Relaxed structures: amorphous SiO2/HfO2 with an oxide layer of 50% Po and 50% Ra

Each slab has the added oxide between SiO2 below and HfO2 above. Learned potentials melted, quenched and relaxed it. DFT then relaxed only its middle, for up to 12 steps.

A slab (Hf24O108Po4Ra4Si24), relaxed in r2SCAN:
164
Lattice="10.5 0 0 0 10.5 0 0 0 30" pbc="T T F"
O 10.183 8.895 5.263
O 0.717 1.18 5.487
O 9.416 6.224 5.535
O 10.373 3.712 5.612
O 7.665 4.291 5.884
O 4.187 0.811 5.981
O 5.076 3.48 6.026
Si 9.2 7.764 6.029
Si 0.645 10.102 5.959
O 7.568 8.087 6.083
O 2.205 9.547 6.114
O 2.51 2.918 6.163
Si 9.216 4.729 6.188
Si 0.905 2.618 6.289
O 4.89 8.663 6.436
Si 3.995 2.358 6.555
Si 6.223 4.49 6.632
O 5.842 6.102 6.594
Si 3.746 9.859 6.655
Si 6.169 7.696 6.892
O 10.27 10.38 7.292
O 9.73 7.758 7.564
O 9.373 4.705 7.819
O 0.59 2.769 7.909
O 4.166 2.169 8.176
O 6.368 3.982 8.16
Si 9.988 9.17 8.306
O 3.679 10.112 8.275
O 6.127 0.39 8.457
O 6.428 7.874 8.516
Si 10.389 3.931 8.831
Si 4.596 0.791 8.938
O 0.977 9.071 8.926
O 8.571 9.499 8.983
O 3.859 4.897 9.135
O 1.083 4.954 9.169
Si 7.509 0.172 9.318
O 8.391 1.534 9.339
Si 5.426 4.478 9.432
Si 2.484 5.355 9.89
O 2.383 6.964 9.866
O 6.192 5.758 10.033
Si 6.307 7.375 10.058
O 9.689 3.49 10.213
Si 1.474 8.25 10.274
O 4.374 1.024 10.524
O 0.263 1.07 10.612
Si 9.402 1.904 10.566
O 5.452 3.353 10.576
O 4.981 8.011 10.723
O 7.699 7.699 10.815
O 7.027 10.412 10.839
Po 9.223 6.268 10.971
O 0.058 7.874 11.001
O 2.551 9.06 11.249
O 2.422 4.673 11.353
Si 4.891 2.208 11.546
Si 3.943 8.398 11.927
O 8.613 1.695 11.977
Si 7.353 0.702 12.207
Po 1.41 1.032 12.419
O 0.084 5.529 12.365
O 6.122 1.722 12.492
O 8.001 5.635 12.481
Si 1.336 4.529 12.593
O 3.817 2.549 12.697
O 0.759 3.009 12.743
O 4.778 9.497 12.839
O 3.524 7.176 12.862
O 5.473 5.212 13.239
O 7.337 10.143 13.409
O 0.168 0.158 13.534
Si 6.819 6.039 13.532
O 6.551 7.624 13.493
Si 6.092 9.136 13.787
O 2.05 4.955 13.966
Hf 3.841 5.746 14.235
O 2.545 1.306 14.625
Po 4.492 2.032 14.719
Po 8.869 4.138 14.656
O 7.369 5.549 14.987
O 2.767 9.116 15.35
O 5.782 9.367 15.325
O 4.07 3.808 15.418
Si 2.489 0.114 15.836
O 10.063 5.17 15.824
O 4.182 6.822 15.846
O 8.405 2.716 15.903
O 3.967 0.565 16.482
Ra 0.59 7.707 16.489
Ra 0.892 2.94 16.631
Hf 4.387 8.691 16.637
O 1.158 0.255 16.678
Ra 7.958 0.283 17.596
Ra 4.588 5.086 18.07
O 5.614 9.213 18.119
O 2.947 9.237 18.221
O 10.064 9.283 18.403
O 6.618 6.829 18.491
O 5.866 1.498 18.602
O 10.155 1.536 18.567
O 2.197 3.974 18.565
O 2.303 6.695 18.585
O 9.862 6.714 18.713
O 2.715 1.364 18.784
Hf 1.054 0.092 18.905
Hf 4.388 0.217 19.023
O 9.679 4.192 18.999
Hf 8.093 5.618 19.013
O 6.935 4.061 19.184
Hf 0.908 5.328 19.365
Hf 6.181 8.027 20.13
O 7.931 9.048 20.118
Hf 2.82 7.902 20.183
Hf 9.765 8.198 20.172
Hf 6.121 2.618 20.264
Hf 9.864 2.589 20.265
Hf 2.713 2.807 20.283
O 4.427 3.777 20.269
O 1.145 9.181 20.367
O 4.486 9.218 20.4
O 4.503 6.716 20.597
O 0.974 1.323 20.707
O 8.031 1.765 20.654
O 8.045 6.51 20.731
O 4.441 1.317 20.761
O 1.009 3.912 20.793
O 1.015 6.704 20.801
O 2.75 2.57 22.378
O 6.249 2.567 22.378
O 9.756 2.572 22.38
O 2.748 7.819 22.376
O 6.253 7.816 22.374
O 9.76 7.821 22.377
O 2.751 0.042 22.578
O 6.25 0.039 22.572
O 9.752 0.042 22.576
O 2.747 5.292 22.575
O 6.249 5.289 22.571
O 9.75 5.292 22.571
Hf 1.001 1.157 22.864
Hf 4.499 1.155 22.863
Hf 7.999 1.154 22.863
Hf 0.999 6.409 22.86
Hf 4.497 6.404 22.857
Hf 7.998 6.404 22.859
Hf 2.746 3.819 23.963
Hf 6.247 3.818 23.963
Hf 9.749 3.821 23.963
Hf 2.75 9.068 23.963
Hf 6.25 9.066 23.961
Hf 9.753 9.07 23.965
O 1 2.527 24.336
O 4.498 2.522 24.336
O 7.995 2.523 24.334
O 1 7.775 24.337
O 4.501 7.771 24.33
O 8.001 7.772 24.33
O 0.996 4.969 24.39
O 4.498 4.964 24.384
O 7.998 4.965 24.386
O 1.002 10.218 24.393
O 4.502 10.212 24.388
O 7.998 10.214 24.389

A slab (Hf24O108Po4Ra4Si24), relaxed in r2SCAN:
164
Lattice="10.5 0 0 0 10.5 0 0 0 30" pbc="T T F"
O 1.71 0.561 5.389
O 2.025 3.406 5.517
O 8.828 3.955 5.828
O 2.77 6.049 5.779
O 9.518 6.581 5.769
O 4.935 7.755 5.892
O 2.35 8.626 5.897
O 10.242 9.147 5.863
Si 1.447 2 6.11
O 10.325 1.927 6.233
Si 1.227 9.735 6.232
O 7.623 1.511 6.338
Si 3.375 7.465 6.347
O 7.717 8.217 6.443
Si 2.111 4.739 6.493
Si 8.882 2.516 6.605
Si 9.522 5.212 6.611
Si 9.323 7.994 6.551
Si 6.15 8.318 6.863
O 0.576 4.932 6.991
O 5.924 9.937 6.956
Si 6.875 0.625 7.504
O 2.175 1.933 7.567
O 3.033 4.495 7.788
O 1.116 10.161 7.822
O 8.635 5.38 7.979
O 3.365 7.484 7.973
O 9.944 7.774 8.057
O 8.842 2.826 8.202
O 5.944 7.46 8.243
O 8.086 10.448 8.349
O 5.98 1.523 8.496
Si 1.67 0.915 8.72
Si 8.258 4.146 8.954
Si 9.101 9.196 9.005
Si 4.543 7.228 9.062
O 6.67 3.954 9.177
Si 3.332 4.479 9.36
O 2.835 0.14 9.597
Si 5.747 2.696 9.582
O 4.194 3.142 9.665
O 4.272 5.775 9.725
O 0.747 1.694 9.757
O 8.228 8.19 9.919
O 10.033 10.003 10.068
O 1.941 4.418 10.198
O 4.366 8.406 10.164
O 8.877 4.202 10.448
Si 3.165 9.427 10.638
Si 0.053 0.802 10.948
O 1.856 8.534 10.976
O 6.162 2.268 11.077
O 9.276 1.682 11.428
Si 8.293 8.257 11.534
Si 9.143 3.262 11.74
Si 1.411 4.74 11.707
O 0.891 6.242 11.773
O 3.891 10.117 11.925
Si 0.953 7.823 12.147
O 9.82 8.215 12.1
O 7.474 9.56 12.06
O 1.046 0.541 12.187
O 0.136 3.805 12.237
O 7.326 7.068 12.187
Si 6.211 2.883 12.585
O 2.754 4.529 12.606
O 7.848 3.278 12.8
O 5.385 4.276 12.78
Po 3.231 1.258 12.989
Po 5.957 8.372 13.014
O 4.415 6.658 13.322
Si 4.106 5.095 13.382
O 5.4 1.806 13.504
O 1.415 8.127 13.618
O 3.358 0.002 14.505
O 7.158 8.671 14.58
Ra 10.032 9.692 14.661
O 2.178 2.452 14.848
O 3.722 4.639 14.94
Po 9.682 5.756 14.979
O 1.114 4.992 15.124
Si 2.302 3.942 15.505
O 10.123 7.397 15.859
Ra 2.799 7.657 15.976
O 5.407 7.294 16.29
Po 3.377 0.998 16.446
O 8.775 4.813 16.428
Hf 6.5 8.84 16.535
Ra 8.851 2.149 16.658
O 8.32 9.918 16.827
O 4.994 10.153 16.805
O 1.804 10.341 16.785
O 2.429 3.819 17.11
Ra 5.242 4.87 17.558
O 7.355 3.344 18.349
O 10.312 3.539 18.538
O 3.007 6.177 18.47
O 10.254 0.863 18.624
O 3.412 0.988 18.642
O 7.196 6.151 18.594
O 6.691 8.743 18.566
O 10.384 6.085 18.667
O 3.322 8.904 18.679
O 10.397 8.856 18.653
O 6.82 0.757 18.779
Hf 1.493 4.865 18.847
Hf 8.6 9.965 18.925
Hf 8.672 4.835 18.972
Hf 1.536 9.981 19.021
Hf 5.071 10.018 19.117
O 5.061 3.238 19.883
Hf 6.896 2.268 20.106
O 1.803 3.31 20.097
Hf 10.337 2.19 20.163
Hf 3.37 7.333 20.157
Hf 6.787 7.29 20.187
Hf 10.34 7.444 20.198
Hf 3.469 2.205 20.299
O 8.538 8.518 20.333
O 8.639 3.365 20.491
O 1.606 8.521 20.459
O 5.094 8.572 20.47
O 1.576 0.787 20.605
O 8.649 0.809 20.601
O 1.596 5.971 20.635
O 5.08 6.09 20.602
O 5.051 0.789 20.7
O 8.649 6.019 20.68
O 3.354 1.929 22.31
O 6.854 1.937 22.316
O 10.348 1.933 22.304
O 3.362 7.178 22.305
O 6.869 7.185 22.309
O 10.353 7.179 22.3
O 3.359 4.651 22.506
O 6.858 4.657 22.512
O 10.358 4.651 22.502
O 3.361 9.902 22.497
O 6.859 9.906 22.505
O 10.355 9.906 22.494
Hf 1.607 0.518 22.783
Hf 5.109 0.521 22.796
Hf 8.607 0.525 22.79
Hf 1.608 5.764 22.787
Hf 5.109 5.769 22.795
Hf 8.611 5.772 22.791
Hf 3.355 3.18 23.898
Hf 6.856 3.187 23.902
Hf 10.354 3.181 23.894
Hf 3.36 8.432 23.888
Hf 6.864 8.434 23.894
Hf 10.359 8.433 23.884
O 1.599 1.884 24.259
O 5.102 1.887 24.272
O 8.607 1.891 24.267
O 1.606 4.327 24.322
O 5.103 4.33 24.326
O 8.608 4.335 24.323
O 1.608 7.136 24.254
O 5.114 7.137 24.264
O 8.619 7.141 24.266
O 1.61 9.578 24.309
O 5.109 9.578 24.318
O 8.612 9.584 24.316

A slab (Hf24O108Po4Ra4Si24), relaxed in r2SCAN:
164
Lattice="10.5 0 0 0 10.5 0 0 0 30" pbc="T T F"
O 8.546 9.016 5.171
O 9.991 1.163 5.368
O 8.214 6.169 5.401
O 1.482 3.083 5.796
O 9.409 3.753 5.814
Si 7.879 7.685 5.935
Si 9.007 10.452 5.923
O 6.736 4.058 5.997
O 7.59 0.715 6.139
O 2.165 5.665 6.08
O 6.249 7.796 6.09
Si 10.462 2.546 6.157
Si 8.198 4.75 6.244
O 4.088 3.887 6.417
O 3.49 7.952 6.383
Si 2.477 4.132 6.564
O 5.176 10.099 6.606
Si 4.969 8.501 6.828
Si 5.566 3.624 7.045
Si 2.273 7.023 6.978
O 0.841 7.789 7.027
Si 6.334 0.602 7.158
O 9.816 9.944 7.248
O 5.664 2.043 7.358
O 8.616 7.689 7.372
O 10.492 2.224 7.74
Si 10.016 8.405 7.749
O 8.33 4.993 7.861
O 2.137 4.033 8.149
O 5.89 4.426 8.444
O 4.992 8.235 8.417
O 6.987 0.029 8.523
O 2.608 6.528 8.503
Si 7.31 4.896 9.125
Si 10.433 1.709 9.256
Si 2.167 5.176 9.283
O 10.366 8.331 9.289
O 1.224 0.736 9.357
O 9.085 0.914 9.538
O 6.912 6.309 9.814
Si 4.258 8.661 9.803
O 2.654 8.995 9.776
O 0.759 5.603 9.946
Si 7.759 0.13 9.955
O 8.05 4.005 10.27
O 10.392 2.822 10.449
O 3.086 4.565 10.444
O 4.865 10.068 10.383
O 8.265 9.141 10.457
Si 1.758 10.185 10.451
O 4.548 2.322 10.795
O 4.614 7.397 10.765
Si 9.788 8.673 10.761
Si 5.856 6.382 11.044
O 7.063 0.71 11.282
Si 9.216 3.558 11.342
O 0.474 9.667 11.324
Si 4.355 0.793 11.371
Si 4.173 3.814 11.353
O 5.431 4.839 11.379
O 2.717 0.53 11.456
Si 0.419 6.049 11.459
O 9.889 7.29 11.578
O 10.08 4.793 12.045
O 1.772 6.434 12.261
O 6.596 6.921 12.354
O 8.608 2.892 12.676
O 4.872 0.6 12.874
O 3.679 3.574 12.877
Po 6.77 9.663 12.922
O 8.752 9.267 13.121
O 2.828 8.684 13.513
Si 2.306 7.13 13.672
Po 6.709 2.536 13.949
Po 2.338 0.132 14.185
Hf 6.902 6.533 14.246
O 8.802 6.563 14.176
O 7.193 0.592 14.328
O 3.476 6.24 14.322
Hf 9.87 8.308 14.497
O 0.989 7.1 14.617
Ra 10.19 4.283 14.806
O 6.339 8.328 14.762
O 0.543 10.034 14.77
Po 3.644 3.947 14.88
O 2.014 2.819 15.034
O 6.133 4.832 15.003
O 4.85 2.238 15.16
O 7.845 2.886 15.577
O 3.216 10.439 15.955
O 9.175 8.425 16.271
Ra 4.354 7.992 16.64
O 8.683 5.351 16.673
Ra 8.226 0.361 16.91
Hf 6.995 4.339 17.059
Hf 4.384 1.229 17.171
O 5.519 10.25 17.542
O 5.722 2.728 17.628
O 6.314 6.171 17.587
Hf 8.801 7.04 17.772
O 0.202 6.737 18.401
O 7.856 8.749 18.615
O 3.26 1.281 18.766
O 7.796 3.906 18.922
O 7.15 0.977 19.292
O 2.212 5.004 19.442
O 4.99 8.002 19.352
O 5.168 4.526 19.538
O 8.166 6.338 19.5
Si 1.032 6.094 19.676
Hf 6.004 6.299 19.729
Hf 6.359 9.702 19.679
Hf 6.335 2.688 19.772
O 1.772 7.399 20.364
O 10.427 5.493 20.714
O 4.551 10.049 20.705
Hf 3.17 1.083 20.817
Hf 3.554 4.335 20.837
Hf 8.535 4.797 20.836
O 4.657 2.516 20.911
Hf 3.521 8.243 20.936
Ra 9.775 8.942 20.863
O 4.224 6.31 21.098
O 2.157 2.814 21.335
O 7.477 3.086 21.337
O 2.069 9.857 21.329
O 7.244 9.558 21.359
O 7.038 6.008 21.462
O 3.312 1.049 23.01
O 8.564 1.051 23.019
O 3.31 4.553 23.012
O 8.561 4.554 23.019
O 8.563 8.05 23.018
O 3.312 8.051 23.01
O 0.784 1.056 23.21
O 6.036 1.058 23.21
O 0.782 4.556 23.207
O 6.035 4.557 23.21
O 0.785 8.055 23.209
O 6.037 8.057 23.212
Hf 1.898 2.807 23.495
Hf 7.15 2.807 23.502
Hf 1.899 6.306 23.495
Hf 7.151 6.306 23.504
Hf 1.9 9.805 23.495
Hf 7.152 9.807 23.503
Hf 4.563 1.055 24.595
Hf 9.816 1.055 24.602
Hf 4.563 4.555 24.596
Hf 9.816 4.555 24.601
Hf 4.563 8.056 24.597
Hf 9.816 8.055 24.601
O 0.461 2.807 25.023
O 3.268 2.804 24.965
O 5.709 2.806 25.023
O 8.52 2.807 24.975
O 0.463 6.304 25.022
O 3.27 6.307 24.967
O 5.71 6.305 25.024
O 8.521 6.307 24.977
O 0.462 9.807 25.022
O 3.27 9.803 24.968
O 5.71 9.808 25.023
O 8.522 9.803 24.976

A slab (Hf24O108Po4Ra4Si24), relaxed in r2SCAN:
164
Lattice="10.5 0 0 0 10.5 0 0 0 30" pbc="T T F"
O 1.194 2.421 5.199
O 9.444 0.815 5.559
O 3.773 2.955 5.625
O 1.853 4.984 5.582
O 1.628 7.661 5.677
O 5.391 8.342 5.833
Si 2.246 3.444 5.917
O 3.962 6.274 5.903
O 7.312 9.922 5.858
O 5.031 0.62 5.973
Si 0.433 1.247 6.021
O 1.341 10.381 5.978
O 9.752 8.802 6.148
Si 2.404 6.354 6.272
O 6.418 5.698 6.404
Si 0.856 8.887 6.416
Si 5.823 9.786 6.447
Si 8.786 10.09 6.411
Si 4.861 2.137 6.532
O 6.269 3.005 6.544
Si 5.295 6.881 6.547
Si 6.443 4.4 7.396
O 0.125 1.775 7.525
O 2.088 3.343 7.516
O 2.34 6.485 7.901
O 1.108 8.76 8.013
O 8.699 10.322 8.026
O 4.353 1.982 8.083
O 5.27 7.155 8.149
O 5.719 9.681 8.076
O 5.158 4.375 8.392
O 7.704 4.504 8.427
Si 0.986 2.712 8.505
Si 1.553 7.498 8.915
Si 5.941 8.342 9.004
Si 4.56 3.114 9.242
O 0.121 3.906 9.152
O 7.54 8.294 9.285
Si 8.339 9.708 9.441
O 0.337 6.616 9.465
O 1.488 1.733 9.669
O 7.351 0.302 10.103
O 3.333 3.722 10.081
Si 7.863 4.456 10.092
Si 0.157 5.171 10.152
O 2.377 8.064 10.177
O 5.529 2.339 10.303
O 9.663 9.456 10.325
O 5.2 8.349 10.434
O 8.032 2.869 10.462
O 9.154 5.211 10.679
Si 6.946 1.719 10.757
O 6.722 5.146 11.032
O 2.585 0.034 11.236
Si 1.601 1.324 11.212
O 1.288 4.907 11.26
Si 2.643 4.033 11.543
Si 2.323 8.956 11.516
Si 10.069 9.843 11.842
O 0.175 0.862 11.862
Si 5.112 8.232 12.039
O 2.187 2.537 12.09
O 6.938 1.314 12.331
O 0.85 8.886 12.26
O 3.557 8.51 12.468
O 3.535 4.755 12.591
Si 6.75 5.6 12.64
O 5.49 6.788 12.683
O 6.106 9.313 12.672
O 8.74 9.814 12.742
Si 7.233 10.368 13.093
O 8.03 6.242 13.335
O 6.078 4.494 13.58
Hf 4.255 5.678 14.322
O 7.135 0.272 14.611
Po 4.985 2.473 14.586
Po 8.571 2.176 14.742
O 2.793 6.78 14.829
O 3.788 3.945 15.266
Ra 2.179 9.406 15.497
Po 7.933 6.955 15.635
O 6.677 2.721 15.744
O 9.971 3.307 15.69
O 9.519 0.773 15.774
O 4.178 1.108 15.767
O 9.795 7.501 15.781
O 5.424 6.135 15.93
Ra 0.967 5.471 16.209
O 4.474 8.871 16.439
O 8.355 5.28 16.825
Ra 6.332 0.098 17.269
Hf 10.419 1.967 17.298
Hf 4.719 7.284 17.39
O 7.036 7.758 17.541
O 1.103 0.333 17.553
O 1.369 3.32 17.721
O 8.424 2.333 17.846
Po 7.226 4.003 18.029
O 2.769 7 17.951
O 5.713 5.881 19.14
O 5.194 8.623 19.15
O 5.753 2.135 19.195
O 0.274 8.703 19.275
O 0.085 1.862 19.382
O 0.749 5.453 19.423
Hf 1.255 0.137 19.532
Hf 6.964 7.638 19.539
Hf 1.757 7.288 19.622
Hf 1.536 3.384 19.685
O 8.384 4.353 19.713
O 7.928 9.403 20.026
O 2.641 1.582 20.078
O 2.646 9.25 20.061
O 3.415 4.016 20.198
O 8.496 6.944 20.621
Ra 8.268 1.699 20.694
Hf 4.542 2.108 20.683
Hf 4.698 5.425 20.842
Hf 9.764 5.37 20.828
O 3.285 6.908 20.854
Hf 9.588 8.738 20.912
Hf 4.354 8.857 20.935
O 5.23 0.199 21.314
O 0.157 10.458 21.304
O 0.355 3.724 21.369
O 5.676 3.689 21.442
O 0.414 7.127 21.402
O 5.768 7.281 21.381
O 4.359 1.906 23.039
O 9.61 1.907 23.037
O 4.358 5.409 23.038
O 9.608 5.409 23.036
O 4.358 8.906 23.036
O 9.609 8.909 23.036
O 1.637 1.9 23.233
O 6.887 1.901 23.234
O 1.637 5.398 23.233
O 6.887 5.399 23.235
O 1.637 8.9 23.233
O 6.887 8.9 23.232
Hf 0.524 0.15 23.522
Hf 5.774 0.149 23.521
Hf 0.524 3.65 23.521
Hf 5.774 3.651 23.523
Hf 0.525 7.15 23.519
Hf 5.774 7.15 23.521
Hf 3.11 1.899 24.623
Hf 8.361 1.9 24.623
Hf 3.109 5.399 24.622
Hf 8.361 5.4 24.621
Hf 3.11 8.898 24.621
Hf 8.36 8.9 24.622
O 1.965 0.149 25.047
O 7.215 0.15 25.046
O 4.406 0.151 24.993
O 9.656 0.155 24.995
O 1.964 3.649 25.048
O 7.215 3.65 25.05
O 4.405 3.654 24.994
O 9.656 3.655 24.991
O 1.965 7.148 25.045
O 7.215 7.15 25.047
O 4.405 7.154 24.994
O 9.656 7.155 24.992

A slab (Hf24O108Po4Ra4Si24), relaxed in r2SCAN:
164
Lattice="10.5 0 0 0 10.5 0 0 0 30" pbc="T T F"
O 4.05 3.231 5.277
O 6.595 4.036 5.349
O 1.349 4.02 5.529
O 7.47 6.649 5.54
O 6.12 1.372 5.686
O 5.039 7.69 5.695
O 3.249 5.728 5.76
Si 5.555 2.891 5.862
O 9.084 4.483 5.948
O 6.96 9.418 5.896
Si 2.902 4.169 6.009
Si 7.578 5.099 6.114
Si 6.583 7.89 6.176
O 8.576 0.774 6.368
Si 0.034 3.964 6.514
Si 3.808 7.034 6.524
Si 7.029 0.372 6.622
O 2.605 8.134 6.633
O 0.008 2.388 6.901
O 0.534 10.145 6.866
Si 9.966 0.881 7.178
O 5.448 2.96 7.468
Si 1.488 8.949 7.519
O 2.979 3.756 7.601
O 6.995 5.216 7.649
O 0.316 5.029 7.705
O 6.71 7.757 7.8
O 4.504 6.445 7.898
O 0.514 7.755 8.075
O 6.599 0.377 8.247
Si 4.164 3.02 8.425
Si 6.077 6.374 8.367
O 2.411 9.719 8.605
O 9.461 0.794 8.708
Si 0.559 6.25 8.716
O 3.743 1.508 8.833
Si 2.621 0.573 9.494
O 1.929 6.15 9.605
O 1.243 1.411 9.667
Si 6.616 10.244 9.717
O 4.393 3.878 9.769
O 6.064 5.931 9.892
O 9.975 6.131 9.947
Si 10.281 0.793 10.104
O 6.03 8.772 10.246
O 8.121 9.809 10.257
O 5.82 0.801 10.644
Si 4.944 5.09 10.675
O 0.225 9.949 10.896
O 3.227 0.244 10.954
O 8.527 4.292 11.047
O 9.426 1.76 11.051
O 7.99 7.079 11.078
Si 7.446 8.558 11.119
Si 9.039 5.842 11.25
O 3.874 6.15 11.24
Si 2.295 6.566 11.157
O 2.134 8.185 11.351
Si 4.605 0.6 11.713
Si 8.726 2.922 11.904
O 5.582 4.442 11.996
Si 1.067 9.18 12.075
O 7.237 2.478 12.443
O 1.64 5.835 12.44
O 4.575 2.025 12.502
O 7.373 9.122 12.626
O 9.389 5.86 12.836
O 4.839 9.906 12.767
Si 5.777 3.066 12.853
O 0.041 8.306 12.941
O 9.613 3.025 13.248
O 1.614 10.279 13.185
Si 6.134 9.42 13.627
Po 0.002 0.824 14.1
Po 3.593 5.262 14.12
Hf 0.265 6.717 14.102
O 5.772 7.988 14.293
O 5.683 3.584 14.369
O 6.451 0.09 14.678
Po 8.234 4.211 14.718
O 2.253 6.669 14.832
O 2.697 3.815 15.242
O 1.243 1.68 15.348
O 10.29 4.724 15.252
O 8.283 2.484 15.741
O 10.052 7.53 15.687
O 9.653 10.359 15.661
O 4.548 5.892 15.771
O 7.352 5.61 16.059
Hf 6.354 7.392 16.069
Hf 7.659 0.533 16.279
Ra 3.667 0.129 16.375
O 7.604 8.86 16.412
Po 1.058 3.718 16.475
Hf 3.012 7.035 16.844
O 4.765 8.113 17.031
O 1.845 8.584 17.114
Ra 5.601 3.722 17.342
O 1.549 5.509 17.288
Hf 9.548 8.712 17.297
O 6.136 1.064 17.397
O 8.53 0.113 18.096
O 8.712 7.36 18.432
O 7.795 3.007 18.63
O 3.022 3.76 18.763
O 3.084 6.869 18.821
O 2.869 10.464 18.862
O 0.071 9.162 19.144
Hf 7.065 1.001 19.344
Hf 1.976 8.574 19.268
O 0.016 3.994 19.535
Hf 1.706 5.215 19.45
O 5.66 4.732 19.783
O 5.825 10.002 19.84
O 5.314 1.978 19.915
O 0.815 6.936 20.069
Hf 8.615 3.819 20.165
Ra 5.662 7.313 20.303
Hf 4.097 0.318 20.442
Ra 0.367 1.063 20.376
Hf 9.347 7.442 20.351
Hf 4.218 3.652 20.471
O 8.292 5.702 20.841
O 8.226 1.939 20.892
O 2.942 1.935 21.016
O 2.924 5.213 20.99
O 8.241 8.884 20.977
O 3 9.058 20.953
O 4.293 0.228 22.617
O 9.542 0.229 22.611
O 4.291 3.725 22.618
O 9.54 3.726 22.613
O 4.288 7.223 22.612
O 9.538 7.224 22.606
O 1.763 0.228 22.811
O 7.01 0.224 22.808
O 1.761 3.726 22.812
O 7.01 3.723 22.811
O 1.757 7.226 22.801
O 7.008 7.225 22.8
Hf 2.877 1.977 23.102
Hf 8.126 1.975 23.095
Hf 2.874 5.477 23.096
Hf 8.124 5.475 23.09
Hf 2.874 8.975 23.093
Hf 8.124 8.974 23.088
Hf 0.288 0.224 24.198
Hf 5.539 0.222 24.202
Hf 0.286 3.725 24.201
Hf 5.538 3.724 24.203
Hf 0.285 7.225 24.193
Hf 5.538 7.223 24.196
O 1.431 1.976 24.625
O 4.24 1.978 24.582
O 6.683 1.972 24.622
O 9.489 1.977 24.573
O 1.43 5.478 24.619
O 4.239 5.478 24.573
O 6.683 5.476 24.617
O 9.487 5.48 24.569
O 1.432 8.972 24.618
O 4.241 8.973 24.568
O 6.684 8.971 24.618
O 9.49 8.976 24.563

A slab (Hf24O108Po4Ra4Si24), relaxed in r2SCAN:
164
Lattice="10.5 0 0 0 10.5 0 0 0 30" pbc="T T F"
O 5.556 5.339 5.314
O 2.915 6.08 5.341
O 4.749 7.971 5.435
O 3.831 10.454 5.353
O 6.627 9.704 5.457
O 1.243 9.675 5.588
Si 4.431 6.442 5.819
O 7.293 3.114 5.866
O 9.223 9.119 5.856
Si 5.069 9.499 5.893
O 1.045 4.351 5.975
O 0.517 7.113 5.973
Si 2.395 0.167 6.151
O 1.891 1.73 6.206
Si 1.555 5.878 6.23
O 9.864 2.401 6.277
Si 6.113 4.17 6.312
Si 0.204 8.68 6.364
Si 7.862 9.688 6.534
Si 0.844 2.901 6.711
Si 8.362 2.306 6.843
O 4.822 3.277 6.785
O 8.015 0.734 7.023
O 4.457 6.346 7.433
O 5.171 9.845 7.492
O 2.683 10.059 7.638
O 6.718 4.893 7.651
O 7.599 8.615 7.749
O 1.917 5.953 7.811
O 0.293 8.938 7.972
O 8.348 3.036 8.314
O 0.941 3.118 8.324
Si 4.509 2.993 8.364
Si 3.371 5.82 8.496
Si 4.021 10.445 8.474
O 3.85 1.557 8.563
Si 7.117 3.914 8.895
O 3.652 4.265 8.914
O 5.904 2.889 9.203
Si 7.978 8.565 9.308
O 8.341 7.001 9.499
Si 0.348 9.554 9.466
O 0.492 0.716 9.561
Si 0.875 2.356 9.81
O 3.259 6.752 9.802
O 9.271 9.409 9.903
O 4.061 9.803 9.931
O 6.839 9.365 10.133
O 7.315 4.714 10.261
O 1.235 8.498 10.332
O 2.213 2.229 10.697
O 10.42 3.389 10.685
Si 7.986 6.103 10.796
Si 2.071 7.144 10.879
O 1.211 5.76 11.101
Po 7.688 0.485 11.313
O 5.669 0.86 11.415
Si 4.488 10.203 11.441
O 6.937 7.072 11.541
O 9.259 5.679 11.622
Si 0.082 4.715 11.716
O 3.253 0.337 12.212
O 2.793 7.551 12.23
Si 2.455 1.786 12.286
O 5.111 8.921 12.255
Si 6.606 8.301 12.524
Po 5.94 3.246 12.667
O 7.7 9.513 12.689
O 7.605 2.034 12.783
O 3.517 2.928 12.796
O 1.122 1.602 13.123
O 6.96 4.957 13.152
O 0.191 4.297 13.261
Hf 3.815 7.476 13.948
O 6.424 7.562 13.941
Si 6.521 5.919 14.412
O 5.532 3.073 14.593
O 4.874 5.793 14.556
Po 10.141 2.473 14.7
Po 3.415 3.663 14.973
O 2.277 7.117 15.012
O 4.098 8.98 15.129
O 3.349 1.716 15.368
O 7.538 5.925 15.601
O 1.181 3.364 15.673
Ra 10.285 6.162 15.764
O 8.824 3.212 16.143
O 8.453 10.115 16.205
O 0.244 1.022 16.346
O 0.53 8.978 16.333
Hf 2.539 8.695 16.407
Ra 6.337 1.308 16.619
Si 9.91 10.071 16.862
Hf 2.067 1.791 16.979
O 3.386 3.621 17.1
Ra 6.622 7.933 17.185
O 2.947 0.001 17.299
O 6.306 4.136 17.494
O 3.257 7.448 17.66
O 9.139 7.488 17.786
Hf 8.216 4.013 18.016
O 10.059 4.838 18.237
O 9.86 10.156 18.482
Hf 4.655 4.166 18.679
O 5.323 9.868 18.727
O 2.222 1.828 18.942
O 5.277 6.173 18.937
O 5.038 2.131 18.988
O 7.871 2.517 19.206
Hf 3.568 0.294 19.31
Hf 9.718 6.645 19.362
O 1.206 6.678 19.526
Hf 3.107 7.061 19.587
O 8.061 5.377 19.729
O 3.21 4.966 19.807
O 2.919 9.118 19.945
O 7.24 7.988 20.043
Ra 1.048 3.654 20.247
Hf 9.208 9.825 20.329
Hf 6.369 2.114 20.507
O 7.376 0.239 20.587
Hf 6.38 6.121 20.566
Hf 5.889 9.328 20.585
O 5.717 4.101 20.667
O 9.73 7.949 20.971
O 4.785 0.669 21.053
O 10.077 0.759 21.146
O 4.808 7.575 21.08
O 0.829 2.456 22.721
O 6.079 2.456 22.719
O 0.83 5.956 22.723
O 6.08 5.958 22.72
O 0.833 9.451 22.725
O 6.08 9.454 22.721
O 3.552 2.464 22.914
O 8.801 2.455 22.913
O 3.551 5.967 22.916
O 8.802 5.959 22.917
O 3.552 9.462 22.916
O 8.804 9.456 22.916
Hf 4.667 0.712 23.202
Hf 9.918 0.707 23.203
Hf 4.667 4.215 23.202
Hf 9.917 4.207 23.203
Hf 4.67 7.713 23.205
Hf 9.921 7.708 23.208
Hf 2.082 2.462 24.305
Hf 7.329 2.455 24.303
Hf 2.082 5.963 24.308
Hf 7.332 5.957 24.305
Hf 2.084 9.46 24.309
Hf 7.333 9.456 24.305
O 0.786 0.712 24.678
O 3.228 0.714 24.727
O 6.035 0.71 24.677
O 8.477 0.706 24.727
O 0.786 4.213 24.678
O 3.228 4.214 24.729
O 6.036 4.211 24.677
O 8.477 4.205 24.726
O 0.79 7.707 24.684
O 3.233 7.715 24.735
O 6.04 7.708 24.679
O 8.482 7.708 24.733
